Relaxed surfaces of Pd8Ge2As (C2/m)

Miller indices refer to the conventional cell with roughly a = 14.9 Å, b = 4.2 Å, c = 5.8 Å, beta = 107.9°. A slab's termination, or an adsorbate's site, needn't be the most stable one. Unless it was free, the lattice is the bulk crystal's, which may come from another functional.

A (100) slab (2 As, 4 Ge and 16 Pd atoms), relaxed in RPBE with the first 16 atoms held:
22
Lattice="4.1853 0 0 0 5.8787 0 0 0 27.6507" pbc="T T F"
Pd 0 4.827 6.122
As 2.093 3.556 6.263
Pd 0 2.007 6.608
Pd 2.093 5.746 7.682
Pd 2.093 2.58 8.606
Ge 0 0.94 8.836
Pd 0 4.386 9.205
Pd 2.093 0.351 10.517
Ge 2.093 3.815 10.857
Pd 0 2.175 11.068
Pd 0 4.872 12.107
Pd 2.093 2.623 13.044
As 0 1.198 13.438
Pd 2.093 5.652 13.832
Pd 0 3.404 14.769
Pd 0 0.221 15.808
Ge 2.093 4.448 16.011
Pd 2.093 2.023 16.32
Pd 0 3.809 17.604
Pd 2.093 5.69 18.15
Ge 0 1.36 18.198
Pd 2.093 2.584 19.073

A (100) slab with H added as an adsorbate (4 As, 8 Ge, 1 H and 32 Pd atoms), relaxed in RPBE with the first 32 atoms held:
45
Lattice="4.1853 5.8787 0 -4.1853 5.8787 0 0 0 27.6507" pbc="T T F"
Pd 0 4.827 6.122
Pd 0 10.706 6.122
As -2.093 3.556 6.263
As 2.093 3.556 6.263
Pd 0 2.007 6.608
Pd 0 7.886 6.608
Pd -2.093 5.746 7.682
Pd 2.093 5.746 7.682
Pd -2.093 8.458 8.606
Pd 2.093 8.458 8.606
Ge 0 0.94 8.836
Ge 0 6.819 8.836
Pd 0 4.386 9.205
Pd 0 10.265 9.205
Pd -2.093 6.23 10.517
Pd 2.093 6.23 10.517
Ge -2.093 3.815 10.857
Ge 2.093 3.815 10.857
Pd 0 2.175 11.068
Pd 0 8.054 11.068
Pd 0 4.872 12.107
Pd 0 10.75 12.107
Pd -2.093 8.502 13.044
Pd 2.093 8.502 13.044
As 0 1.198 13.438
As 0 7.077 13.438
Pd -2.093 5.652 13.832
Pd 2.093 5.652 13.832
Pd 0 3.404 14.769
Pd 0 9.283 14.769
Pd 0 0.221 15.808
Pd 0 6.1 15.808
Ge -2.094 4.415 15.992
Ge 2.088 4.448 16
Pd -2.088 7.895 16.238
Pd 2.101 7.868 16.381
Pd -0.073 3.799 17.642
Pd 0.01 9.676 17.594
Pd -2.141 5.726 18.108
Ge -0.071 1.323 18.195
Pd 2.041 5.607 18.208
Ge -0.033 7.226 18.194
Pd -2.164 8.455 19.016
H 1.151 4.17 19.064
Pd 2.03 8.385 19.132

A (100) slab with H added as an adsorbate (4 As, 8 Ge, 1 H and 32 Pd atoms), relaxed in RPBE with the first 32 atoms held:
45
Lattice="4.1853 5.8787 0 -4.1853 5.8787 0 0 0 27.6507" pbc="T T F"
Pd 0 4.827 6.122
Pd 0 10.706 6.122
As -2.093 3.556 6.263
As 2.093 3.556 6.263
Pd 0 2.007 6.608
Pd 0 7.886 6.608
Pd -2.093 5.746 7.682
Pd 2.093 5.746 7.682
Pd -2.093 8.458 8.606
Pd 2.093 8.458 8.606
Ge 0 0.94 8.836
Ge 0 6.819 8.836
Pd 0 4.386 9.205
Pd 0 10.265 9.205
Pd -2.093 6.23 10.517
Pd 2.093 6.23 10.517
Ge -2.093 3.815 10.857
Ge 2.093 3.815 10.857
Pd 0 2.175 11.068
Pd 0 8.054 11.068
Pd 0 4.872 12.107
Pd 0 10.75 12.107
Pd -2.093 8.502 13.044
Pd 2.093 8.502 13.044
As 0 1.198 13.438
As 0 7.077 13.438
Pd -2.093 5.652 13.832
Pd 2.093 5.652 13.832
Pd 0 3.404 14.769
Pd 0 9.283 14.769
Pd 0 0.221 15.808
Pd 0 6.1 15.808
Ge -2.093 4.415 15.999
Ge 2.092 4.46 16.015
Pd -2.092 7.907 16.236
Pd 2.093 7.856 16.389
Pd -0.061 3.81 17.602
Pd 0.054 9.684 17.601
Pd -2.099 5.772 18.113
Ge -0.031 1.352 18.185
Pd 2.091 5.597 18.246
Ge 0.021 7.227 18.189
Pd -2.102 8.527 19.008
Pd 2.087 8.387 19.144
H 2.041 4.316 19.487

A (100) slab with H added as an adsorbate (4 As, 8 Ge, 1 H and 32 Pd atoms), relaxed in RPBE with the first 30 atoms held:
45
Lattice="4.1853 5.8787 0 -4.1853 5.8787 0 0 0 27.6507" pbc="T T F"
Pd -2.093 8.472 6.076
Pd 2.093 8.472 6.076
Ge 0 1.368 6.953
Pd -2.093 5.699 6.995
Pd 2.093 5.699 6.995
Ge 0 7.247 6.953
Pd 0 3.818 7.544
Pd 0 9.697 7.544
Pd -2.093 7.91 8.829
Pd 2.093 7.91 8.829
Ge -2.093 4.461 9.132
Ge 2.093 4.461 9.132
Pd 0 0.221 9.342
Pd 0 6.1 9.342
Pd 0 3.404 10.381
Pd 0 9.283 10.381
Pd -2.093 5.652 11.319
Pd 2.093 5.652 11.319
As 0 1.198 11.713
As 0 7.077 11.713
Pd -2.093 8.502 12.107
Pd 2.093 8.502 12.107
Pd 0 4.872 13.044
Pd 0 10.75 13.044
Pd 0 2.175 14.083
Pd 0 8.054 14.083
Ge -2.093 3.815 14.293
Ge 2.093 3.815 14.293
Pd -2.093 6.23 14.633
Pd 2.093 6.23 14.633
Pd -0.001 4.39 15.921
Pd -0.001 10.287 15.932
Ge 0 0.944 16.322
Ge -0.001 6.818 16.298
Pd -2.071 8.467 16.529
Pd 2.069 8.466 16.529
Pd -2.074 5.741 17.489
Pd 2.071 5.737 17.486
Pd -0.001 2.092 18.503
Pd 0.001 7.823 18.6
As -2.092 3.528 18.887
As 2.091 3.525 18.887
Pd -0.002 10.664 18.995
Pd -0.001 4.861 19.146
H -0.009 6.481 19.714

A (100) slab with H added as an adsorbate (4 As, 8 Ge, 1 H and 32 Pd atoms), relaxed in RPBE with the first 32 atoms held:
45
Lattice="4.1853 5.8787 0 -4.1853 5.8787 0 0 0 27.6507" pbc="T T F"
Pd 0 4.827 6.122
Pd 0 10.706 6.122
As -2.093 3.556 6.263
As 2.093 3.556 6.263
Pd 0 2.007 6.608
Pd 0 7.886 6.608
Pd -2.093 5.746 7.682
Pd 2.093 5.746 7.682
Pd -2.093 8.458 8.606
Pd 2.093 8.458 8.606
Ge 0 0.94 8.836
Ge 0 6.819 8.836
Pd 0 4.386 9.205
Pd 0 10.265 9.205
Pd -2.093 6.23 10.517
Pd 2.093 6.23 10.517
Ge -2.093 3.815 10.857
Ge 2.093 3.815 10.857
Pd 0 2.175 11.068
Pd 0 8.054 11.068
Pd 0 4.872 12.107
Pd 0 10.75 12.107
Pd -2.093 8.502 13.044
Pd 2.093 8.502 13.044
As 0 1.198 13.438
As 0 7.077 13.438
Pd -2.093 5.652 13.832
Pd 2.093 5.652 13.832
Pd 0 3.404 14.769
Pd 0 9.283 14.769
Pd 0 0.221 15.808
Pd 0 6.1 15.808
Ge -2.092 4.432 15.995
Ge 2.092 4.432 15.995
Pd -2.079 7.886 16.288
Pd 2.079 7.886 16.288
Pd 0 3.77 17.612
Pd 0 9.729 17.626
Pd -2.03 5.683 18.14
Pd 2.03 5.683 18.14
Ge 0 1.221 18.203
Ge 0 7.302 18.219
Pd -2.163 8.433 19.056
Pd 2.163 8.433 19.056
H 0 3.681 19.27

A (100) slab with CO added as an adsorbate (4 As, 1 C, 8 Ge, 1 O and 32 Pd atoms), relaxed in RPBE with the first 32 atoms held:
46
Lattice="4.1853 5.8787 0 -4.1853 5.8787 0 0 0 27.6507" pbc="T T F"
Pd 0 4.827 6.122
Pd 0 10.706 6.122
As -2.093 3.556 6.263
As 2.093 3.556 6.263
Pd 0 2.007 6.608
Pd 0 7.886 6.608
Pd -2.093 5.746 7.682
Pd 2.093 5.746 7.682
Pd -2.093 8.458 8.606
Pd 2.093 8.458 8.606
Ge 0 0.94 8.836
Ge 0 6.819 8.836
Pd 0 4.386 9.205
Pd 0 10.265 9.205
Pd -2.093 6.23 10.517
Pd 2.093 6.23 10.517
Ge -2.093 3.815 10.857
Ge 2.093 3.815 10.857
Pd 0 2.175 11.068
Pd 0 8.054 11.068
Pd 0 4.872 12.107
Pd 0 10.75 12.107
Pd -2.093 8.502 13.044
Pd 2.093 8.502 13.044
As 0 1.198 13.438
As 0 7.077 13.438
Pd -2.093 5.652 13.832
Pd 2.093 5.652 13.832
Pd 0 3.404 14.769
Pd 0 9.283 14.769
Pd 0 0.221 15.808
Pd 0 6.1 15.808
Ge -2.093 4.435 16.015
Ge 2.092 4.476 16.012
Pd -2.093 7.935 16.256
Pd 2.093 7.865 16.418
Pd -0.099 3.836 17.601
Pd 0.097 9.713 17.601
Pd -2.094 5.861 18.123
Ge -0.041 1.384 18.163
Ge 0.039 7.264 18.165
Pd 2.092 5.593 18.319
Pd -2.096 8.65 19.04
Pd 2.092 8.377 19.188
C 2.071 4.49 20.091
O 2.049 4.754 21.233

A (100) slab with CO added as an adsorbate (4 As, 1 C, 8 Ge, 1 O and 32 Pd atoms), relaxed in RPBE with the first 32 atoms held:
46
Lattice="4.1853 5.8787 0 -4.1853 5.8787 0 0 0 27.6507" pbc="T T F"
Pd 0 4.827 6.122
Pd 0 10.706 6.122
As -2.093 3.556 6.263
As 2.093 3.556 6.263
Pd 0 2.007 6.608
Pd 0 7.886 6.608
Pd -2.093 5.746 7.682
Pd 2.093 5.746 7.682
Pd -2.093 8.458 8.606
Pd 2.093 8.458 8.606
Ge 0 0.94 8.836
Ge 0 6.819 8.836
Pd 0 4.386 9.205
Pd 0 10.265 9.205
Pd -2.093 6.23 10.517
Pd 2.093 6.23 10.517
Ge -2.093 3.815 10.857
Ge 2.093 3.815 10.857
Pd 0 2.175 11.068
Pd 0 8.054 11.068
Pd 0 4.872 12.107
Pd 0 10.75 12.107
Pd -2.093 8.502 13.044
Pd 2.093 8.502 13.044
As 0 1.198 13.438
As 0 7.077 13.438
Pd -2.093 5.652 13.832
Pd 2.093 5.652 13.832
Pd 0 3.404 14.769
Pd 0 9.283 14.769
Pd 0 0.221 15.808
Pd 0 6.1 15.808
Ge 2.093 4.426 15.996
Ge -2.093 4.451 16.003
Pd 2.093 7.901 16.316
Pd -2.093 7.897 16.445
Pd -0.008 3.796 17.595
Pd 0.009 9.677 17.595
Pd 2.092 5.67 18.141
Ge -0.026 1.332 18.181
Pd -2.092 5.645 18.173
Ge 0.024 7.213 18.181
Pd 2.093 8.444 19.059
Pd -2.093 8.464 19.138
C -2.089 8.812 21.025
O 2.1 3.13 22.162

A (100) slab with CO added as an adsorbate (4 As, 1 C, 8 Ge, 1 O and 32 Pd atoms), relaxed in RPBE with the first 32 atoms held:
46
Lattice="4.1853 5.8787 0 -4.1853 5.8787 0 0 0 27.6507" pbc="T T F"
Pd 0 4.827 6.122
Pd 0 10.706 6.122
As -2.093 3.556 6.263
As 2.093 3.556 6.263
Pd 0 2.007 6.608
Pd 0 7.886 6.608
Pd -2.093 5.746 7.682
Pd 2.093 5.746 7.682
Pd -2.093 8.458 8.606
Pd 2.093 8.458 8.606
Ge 0 0.94 8.836
Ge 0 6.819 8.836
Pd 0 4.386 9.205
Pd 0 10.265 9.205
Pd -2.093 6.23 10.517
Pd 2.093 6.23 10.517
Ge -2.093 3.815 10.857
Ge 2.093 3.815 10.857
Pd 0 2.175 11.068
Pd 0 8.054 11.068
Pd 0 4.872 12.107
Pd 0 10.75 12.107
Pd -2.093 8.502 13.044
Pd 2.093 8.502 13.044
As 0 1.198 13.438
As 0 7.077 13.438
Pd -2.093 5.652 13.832
Pd 2.093 5.652 13.832
Pd 0 3.404 14.769
Pd 0 9.283 14.769
Pd 0 0.221 15.808
Pd 0 6.1 15.808
Ge 2.095 4.425 15.998
Ge -2.084 4.452 15.986
Pd 2.081 7.91 16.204
Pd -2.097 7.879 16.418
Pd -0.013 9.742 17.605
Pd 0.154 3.825 17.733
Pd 2.163 5.817 18.092
Ge 0.066 7.306 18.121
Ge 0.146 1.282 18.19
Pd -1.968 5.575 18.245
Pd 2.216 8.548 18.994
Pd -1.972 8.327 19.187
C -0.928 4.317 19.658
O -0.517 4.588 20.732
